Relaxed structures from a DFT study of interstitial O at the asymmetric 64° grain boundary (8 -9 1 12)/(3 2 -5 -18) in hcp Ru

They can include metastable forms and reference structures, such as a clean host or a free molecule. Learned potentials proposed many of the starting structures, and made any amorphous part.

The boundary with its guests taken out again (Ru286), relaxed in r2SCAN:
286
Lattice="10.6408 0 0.0047 1.3638 11.6981 -0.0079 0.0019 -5.6125 31.5697" pbc="T T T"
Ru 10.721 4.666 0.042
Ru 2.485 3.449 0.227
Ru 3.678 5.821 0.178
Ru 6.097 4.585 0.382
Ru 4.889 2.229 0.467
Ru 8.491 3.369 0.628
Ru 7.293 1.015 0.7
Ru 10.873 2.147 0.827
Ru 11.052 11.495 0.889
Ru 2.668 0.937 1.059
Ru 2.846 10.294 1.143
Ru 5.228 9.064 1.336
Ru 6.419 11.423 1.271
Ru 8.84 10.201 1.476
Ru 7.622 7.857 1.583
Ru 11.243 9.007 1.686
Ru 10.038 6.625 1.77
Ru 3.012 7.77 1.89
Ru 1.804 5.428 1.987
Ru 4.216 4.19 2.119
Ru 5.399 6.553 2.151
Ru 7.784 5.331 2.335
Ru 6.604 2.962 2.439
Ru 10.224 4.1 2.573
Ru 9.019 1.738 2.651
Ru 0.761 0.546 2.83
Ru 1.954 2.911 2.754
Ru 4.427 1.661 3.036
Ru 4.562 11.031 3.121
Ru 6.774 0.469 3.31
Ru 6.949 9.81 3.305
Ru 10.551 10.886 3.431
Ru 9.344 8.579 3.49
Ru 1.144 7.409 3.647
Ru 2.328 9.732 3.763
Ru 4.701 8.52 3.87
Ru 3.502 6.198 3.984
Ru 7.134 7.245 4.123
Ru 5.942 4.916 4.177
Ru 8.328 3.727 4.322
Ru 9.497 6.138 4.252
Ru 3.644 3.729 4.513
Ru 1.332 4.854 4.551
Ru 2.472 1.254 4.676
Ru 10.744 2.556 4.688
Ru 6.135 2.398 5.014
Ru 8.553 1.062 5.132
Ru 4.856 0.122 5.247
Ru 0.261 0.058 5.348
Ru 8.663 10.494 5.296
Ru 11.049 9.419 5.579
Ru 6.386 9.201 5.697
Ru 4.012 10.403 5.732
Ru 2.914 8.078 5.817
Ru 5.219 6.883 5.867
Ru 11.273 6.943 6.022
Ru 8.959 7.989 6.035
Ru 9.995 4.605 6.148
Ru 7.356 5.2 6.348
Ru 3.933 2.566 6.503
Ru 3.119 5.404 6.562
Ru 8.406 2.792 6.772
Ru 1.441 3.332 7.01
Ru 6.776 0.512 7.136
Ru 2.129 0.785 7.077
Ru 0.506 -1.317 7.519
Ru 7.071 7.507 7.518
Ru 6.121 3.092 7.617
Ru 10.408 1.238 7.838
Ru 6.453 10.272 7.838
Ru 0.882 5.723 7.997
Ru 5.414 5.59 8.088
Ru 10.712 8.472 8.1
Ru 4.472 0.981 8.317
Ru 4.645 8.205 8.292
Ru 8.72 -0.741 8.489
Ru 9.814 3.859 8.543
Ru 3.645 3.673 8.716
Ru 9.081 6.391 8.722
Ru 2.713 -0.997 8.843
Ru 7.973 1.88 9.082
Ru 3.091 6.225 9.107
Ru 8.384 9.011 9.18
Ru 1.947 1.693 9.372
Ru 7.355 4.466 9.443
Ru 2.348 8.743 9.519
Ru 6.34 -0.121 9.672
Ru 0.252 -0.336 9.917
Ru 1.353 4.136 9.886
Ru 6.585 7.022 9.925
Ru 5.58 2.479 10.125
Ru 11.238 6.826 10.22
Ru 5.932 9.581 10.295
Ru 10.233 2.191 10.439
Ru 4.897 5.038 10.572
Ru 10.572 9.378 10.57
Ru 3.86 0.468 10.759
Ru 9.526 4.833 10.857
Ru 4.221 7.638 10.946
Ru 8.522 0.223 11.026
Ru 3.216 3.041 11.231
Ru 8.842 7.384 11.214
Ru 2.149 -1.503 11.363
Ru 7.809 2.835 11.494
Ru 2.501 5.645 11.64
Ru 6.79 -1.752 11.668
Ru 1.476 1.054 11.868
Ru 7.131 5.395 11.912
Ru 1.804 8.225 12.045
Ru 6.103 0.836 12.121
Ru 0.766 3.642 12.32
Ru 6.434 7.987 12.356
Ru 10.403 -0.916 12.481
Ru 5.426 3.417 12.589
Ru 10.723 6.235 12.714
Ru 4.387 -1.153 12.763
Ru 9.699 1.655 12.933
Ru 4.722 6.009 13.005
Ru 10.047 8.801 13.131
Ru 3.705 1.422 13.233
Ru 9.018 4.243 13.374
Ru 4.041 8.567 13.434
Ru 7.983 -0.328 13.561
Ru 3.016 4.015 13.671
Ru 8.328 6.824 13.794
Ru 1.989 -0.558 13.871
Ru 7.302 2.249 14.019
Ru 2.322 6.597 14.087
Ru 6.276 -2.303 14.22
Ru 1.298 2.02 14.313
Ru 0.264 -2.533 14.511
Ru 6.613 4.843 14.458
Ru 5.591 0.264 14.659
Ru 11.249 4.613 14.746
Ru 10.218 0.032 14.947
Ru 5.921 7.414 14.879
Ru 4.897 2.849 15.103
Ru 10.554 7.188 15.166
Ru 3.874 -1.712 15.315
Ru 9.531 2.62 15.384
Ru 4.207 5.432 15.542
Ru 8.502 -1.948 15.598
Ru 3.179 0.858 15.749
Ru 8.841 5.204 15.817
Ru 7.813 0.63 16.024
Ru 3.518 8.011 15.967
Ru 2.489 3.443 16.182
Ru 8.147 7.775 16.25
Ru 1.466 -1.125 16.4
Ru 7.124 3.214 16.463
Ru 1.803 6.031 16.619
Ru 6.099 -1.352 16.686
Ru 0.772 1.45 16.82
Ru 6.43 5.799 16.907
Ru 5.407 1.22 17.108
Ru 11.756 8.595 17.055
Ru 10.723 4.043 17.253
Ru 5.745 8.365 17.345
Ru 9.699 -0.534 17.479
Ru 4.718 3.814 17.546
Ru 10.032 6.621 17.694
Ru 3.692 -0.761 17.772
Ru 9.005 2.048 17.895
Ru 4.037 6.391 18.004
Ru 7.98 -2.505 18.132
Ru 3.002 1.82 18.192
Ru 8.315 4.641 18.332
Ru 1.974 -2.739 18.434
Ru 7.298 0.054 18.561
Ru 2.322 4.408 18.632
Ru 7.634 7.216 18.803
Ru 1.297 -0.172 18.851
Ru 6.595 2.646 18.976
Ru 1.617 6.979 19.084
Ru 5.586 -1.924 19.209
Ru 11.254 2.421 19.246
Ru 5.918 5.226 19.445
Ru 10.217 -2.162 19.52
Ru 4.889 0.668 19.653
Ru 10.545 5.008 19.698
Ru 9.52 0.417 19.926
Ru 5.231 7.815 19.897
Ru 4.211 3.228 20.071
Ru 9.872 7.566 20.202
Ru 8.805 3.021 20.335
Ru 3.179 -1.322 20.351
Ru 3.499 5.84 20.539
Ru 7.8 -1.576 20.619
Ru 2.494 1.23 20.708
Ru 8.161 5.595 20.807
Ru 1.449 -3.315 20.996
Ru 7.124 1.024 20.994
Ru 1.788 3.872 21.126
Ru 6.089 -3.518 21.27
Ru 0.783 -0.763 21.346
Ru 6.44 3.584 21.44
Ru 5.435 -0.959 21.64
Ru 11.769 6.399 21.649
Ru 10.667 1.926 21.68
Ru 5.681 6.183 21.894
Ru 9.672 -2.681 22.047
Ru 4.666 1.596 22.123
Ru 10.074 4.37 22.194
Ru 3.636 -2.949 22.386
Ru 8.93 -0.162 22.459
Ru 4.048 4.183 22.484
Ru 9.307 7.06 22.723
Ru 2.94 -0.328 22.844
Ru 8.375 2.389 22.849
Ru 2.206 2.204 23.023
Ru 3.3 6.804 23.076
Ru 7.549 5.081 23.249
Ru 7.375 -2.143 23.274
Ru 1.308 -2.409 23.465
Ru 6.607 0.473 23.478
Ru 11.139 0.339 23.568
Ru 5.568 -4.209 23.728
Ru 1.613 4.825 23.728
Ru 5.9 2.971 23.948
Ru 4.95 -1.444 24.048
Ru 11.514 7.38 24.046
Ru 5.244 5.55 24.429
Ru 9.892 5.278 24.488
Ru 10.58 2.73 24.556
Ru 3.614 3.271 24.793
Ru 8.901 0.659 25.003
Ru 8.088 3.497 25.063
Ru 4.665 0.863 25.217
Ru 2.025 1.457 25.418
Ru 3.062 -1.926 25.531
Ru 0.748 -0.881 25.544
Ru 9.106 -2.015 25.748
Ru 6.801 -0.82 25.698
Ru 8.008 -4.341 25.834
Ru 5.635 -3.139 25.869
Ru 0.972 -3.357 25.986
Ru 11.76 6.004 26.218
Ru 3.358 -4.431 26.27
Ru 7.165 5.941 26.318
Ru 3.467 5.001 26.434
Ru 5.886 3.665 26.551
Ru 1.277 3.507 26.877
Ru 9.548 4.808 26.889
Ru 10.688 1.209 27.014
Ru 8.376 2.333 27.053
Ru 3.693 2.335 27.243
Ru 2.524 -0.075 27.313
Ru 4.886 -1.183 27.442
Ru 6.079 1.146 27.389
Ru 8.519 -0.136 27.581
Ru 7.32 -2.457 27.695
Ru 9.692 -3.669 27.803
Ru 10.877 -1.346 27.919
Ru 1.47 -4.824 28.134
Ru 2.677 -2.517 28.075
Ru 5.071 -3.748 28.261
Ru 5.247 5.594 28.255
Ru 7.458 -4.968 28.444
Ru 7.593 4.402 28.53
Ru 11.259 5.516 28.735
Ru 10.067 3.151 28.812
Ru 3.001 4.325 28.914
Ru 1.797 1.962 28.993
Ru 5.417 3.101 29.127
Ru 4.237 0.732 29.231
Ru 6.622 -0.49 29.415
Ru 7.805 1.872 29.446
Ru 10.217 0.635 29.579
Ru 9.008 -1.707 29.676
Ru 1.982 -0.563 29.795
Ru 0.777 -2.945 29.88
Ru 4.398 -1.795 29.983
Ru 3.18 -4.139 30.089
Ru 6.793 -3.001 30.23
Ru 5.602 -5.361 30.294
Ru 9.174 -4.231 30.422
Ru 9.353 5.126 30.507
Ru 0.969 -5.433 30.677
Ru 1.147 3.916 30.738
Ru 3.529 2.693 30.938
Ru 4.728 5.047 30.866
Ru 7.132 3.834 31.099
Ru 5.923 1.477 31.183
Ru 9.535 2.614 31.339
Ru 8.342 0.242 31.388
Ru 1.299 1.397 31.523
